Relaxed structures: Fm-3m K2O(111) on P42/mnm TiO2(100)

4 cells of K2O(111) on 5 of TiO2(100), with [10-1] along [010]; the film is strained by +2.5% and −4.7% in the plane and +1.6% along its normal. The learned potential PET-MAD placed the film on the substrate, for up to three pairs of terminations. DFT then relaxed up to 6 Å on each side of the interface, with the rest of the substrate held and the rest of the film rigid, and the same atoms of each slab alone.

The interface (40 K, 100 O and 40 Ti atoms), relaxed in r2SCAN+rVV10:
180
Lattice="0 4.5875 0 -14.787 0 0 0 0 51.2" pbc="T T F"
O -11.831 1.715 6.843
O -8.874 1.715 6.843
O -5.917 1.715 6.843
O -2.959 1.715 6.843
O -0.002 1.715 6.843
Ti -13.312 2.211 7.818
Ti -10.354 2.211 7.818
Ti -7.397 2.211 7.818
Ti -4.44 2.211 7.818
Ti -1.482 2.211 7.818
O -14.784 3.413 8.6
O -11.827 3.413 8.6
O -8.87 3.413 8.6
O -5.912 3.413 8.6
O -2.955 3.413 8.6
O -13.307 1.005 9.186
O -10.35 1.005 9.186
O -7.393 1.005 9.186
O -4.435 1.005 9.186
O -1.478 1.005 9.186
Ti -11.839 4.555 10.059
Ti -8.882 4.555 10.059
Ti -5.924 4.555 10.059
Ti -2.967 4.555 10.059
Ti -0.01 4.555 10.059
O -13.309 3.74 10.954
O -10.352 3.74 10.954
O -7.394 3.74 10.954
O -4.437 3.74 10.954
O -1.479 3.74 10.954
O -11.829 1.45 11.468
O -8.872 1.45 11.468
O -5.914 1.45 11.468
O -2.957 1.45 11.468
O 0 1.45 11.468
Ti -13.308 2.294 12.373
Ti -10.351 2.294 12.373
Ti -7.394 2.294 12.373
Ti -4.436 2.294 12.373
Ti -1.479 2.294 12.373
O -11.83 3.192 13.271
O -8.872 3.192 13.271
O -5.915 3.192 13.271
O -2.957 3.192 13.271
O 0 3.192 13.271
O -13.308 0.898 13.769
O -10.351 0.898 13.769
O -7.394 0.898 13.769
O -4.436 0.898 13.769
O -1.479 0.898 13.769
Ti -11.83 0 14.667
Ti -8.872 0 14.667
Ti -5.915 0 14.667
Ti -2.957 0 14.667
Ti 0 0 14.667
O -13.308 3.689 15.565
O -10.351 3.689 15.565
O -7.394 3.689 15.565
O -4.436 3.689 15.565
O -1.479 3.689 15.565
O -11.83 1.396 16.062
O -8.872 1.396 16.062
O -5.915 1.396 16.062
O -2.957 1.396 16.062
O 0 1.396 16.062
Ti -13.308 2.294 16.96
Ti -10.351 2.294 16.96
Ti -7.394 2.294 16.96
Ti -4.436 2.294 16.96
Ti -1.479 2.294 16.96
O -11.83 3.192 17.858
O -8.872 3.192 17.858
O -5.915 3.192 17.858
O -2.957 3.192 17.858
O 0 3.192 17.858
O -13.308 0.898 18.356
O -10.351 0.898 18.356
O -7.394 0.898 18.356
O -4.436 0.898 18.356
O -1.479 0.898 18.356
Ti -11.83 0 19.254
Ti -8.872 0 19.254
Ti -5.915 0 19.254
Ti -2.957 0 19.254
Ti 0 0 19.254
O -13.31 3.724 20.182
O -10.352 3.725 20.18
O -7.393 3.722 20.18
O -4.436 3.723 20.177
O -1.478 3.723 20.181
O -11.833 1.426 20.691
O -8.871 1.423 20.691
O -5.918 1.422 20.687
O -2.954 1.423 20.686
O 0 1.425 20.69
Ti -7.395 2.287 21.547
Ti -4.437 2.284 21.537
Ti -1.476 2.286 21.543
Ti -13.308 2.286 21.552
Ti -10.352 2.283 21.55
O -11.835 3.3 22.482
O -8.87 3.301 22.473
O -5.909 3.298 22.472
O -2.96 3.296 22.47
O -0.002 3.297 22.487
O -13.315 1.106 23.049
O -10.353 1.105 23.038
O -4.434 1.103 23.026
O -1.479 1.103 23.041
O -7.389 1.113 23.053
Ti -11.834 4.541 23.796
Ti -8.863 4.534 23.794
Ti -5.909 4.538 23.788
Ti -2.96 4.543 23.774
Ti -0.011 4.534 23.807
O -7.381 4.05 24.844
O -10.348 4.066 24.836
O -13.313 4.085 24.877
O -4.436 4.092 24.864
O -1.495 4.066 24.855
K -13.964 2.463 27.091
K -6.565 2.544 27.072
K -2.944 4.262 27.28
K -10.386 4.343 27.443
O -4.284 2.238 28.542
O -11.683 2.192 28.565
O -7.979 4.332 28.616
O -0.594 4.309 28.592
K -1.74 2.028 29.308
K -9.104 2.053 29.334
K -5.481 4.566 29.325
K -12.916 4.527 29.354
K -11.718 2.183 31.212
K -4.327 2.204 31.203
K -0.655 4.379 31.242
K -8.027 4.389 31.251
O -9.259 2.12 32.221
O -1.87 2.115 32.217
O -12.961 4.453 32.213
O -5.559 4.463 32.214
K -14.18 2.141 33.108
K -6.786 2.141 33.108
K -10.483 4.435 33.108
K -3.089 4.435 33.108
K -9.293 2.142 34.947
K -1.899 2.142 34.947
K -12.989 4.436 34.947
K -5.596 4.436 34.947
O -14.2 2.141 35.885
O -6.806 2.141 35.885
O -10.503 4.435 35.885
O -3.11 4.435 35.885
K -11.715 2.141 36.822
K -4.322 2.141 36.822
K -8.018 4.435 36.822
K -0.625 4.435 36.822
K -14.222 2.142 38.66
K -6.828 2.142 38.66
K -10.525 4.436 38.66
K -3.131 4.436 38.66
O -11.748 2.138 39.576
O -4.355 2.138 39.576
O -8.052 4.432 39.576
O -0.658 4.432 39.576
K -9.286 2.137 40.516
K -1.892 2.137 40.516
K -12.983 4.431 40.516
K -5.589 4.431 40.516
K -11.84 2.136 42.345
K -4.447 2.136 42.345
K -8.144 4.43 42.345
K -0.75 4.43 42.345
O -9.348 2.132 43.272
O -1.955 2.132 43.272
O -13.045 4.426 43.272
O -5.651 4.426 43.272
K -14.306 2.133 44.349
K -6.913 2.133 44.349
K -10.61 4.427 44.349
K -3.216 4.427 44.349

The strained slab of Fm-3m K2O(111) alone (40 K and 20 O atoms), relaxed in r2SCAN+rVV10:
60
Lattice="0 4.5875 0 -14.787 0 0 0 0 30.24" pbc="T T F"
K -14.071 2.133 6.704
K -6.679 2.134 6.706
K -10.374 4.425 6.705
K -2.98 4.428 6.702
O -11.639 2.133 7.723
O -4.245 2.135 7.722
O -7.941 4.426 7.724
O -0.549 4.429 7.722
K -9.157 2.131 8.649
K -1.764 2.135 8.647
K -12.854 4.427 8.646
K -5.458 4.428 8.646
K -11.725 2.134 10.475
K -4.332 2.134 10.475
K -8.027 4.426 10.476
K -0.634 4.429 10.474
O -9.252 2.134 11.411
O -1.858 2.135 11.41
O -12.948 4.428 11.41
O -5.555 4.428 11.41
K -14.178 2.134 12.347
K -6.785 2.134 12.347
K -10.482 4.428 12.347
K -3.088 4.428 12.347
K -9.291 2.135 14.186
K -1.898 2.135 14.186
K -12.988 4.429 14.186
K -5.594 4.429 14.186
O -14.198 2.134 15.124
O -6.805 2.134 15.124
O -10.502 4.428 15.124
O -3.108 4.428 15.124
K -11.714 2.134 16.061
K -4.32 2.134 16.061
K -8.017 4.428 16.061
K -0.624 4.428 16.061
K -14.22 2.135 17.899
K -6.827 2.135 17.899
K -10.524 4.429 17.899
K -3.13 4.429 17.899
O -11.747 2.131 18.815
O -4.354 2.131 18.815
O -8.05 4.425 18.815
O -0.657 4.425 18.815
K -9.284 2.13 19.755
K -1.891 2.13 19.755
K -12.981 4.424 19.755
K -5.588 4.424 19.755
K -11.839 2.13 21.584
K -4.446 2.13 21.584
K -8.142 4.423 21.584
K -0.749 4.423 21.584
O -9.347 2.126 22.511
O -1.953 2.126 22.511
O -13.043 4.419 22.511
O -5.65 4.419 22.511
K -14.305 2.126 23.588
K -6.911 2.126 23.588
K -10.608 4.42 23.588
K -3.215 4.42 23.588
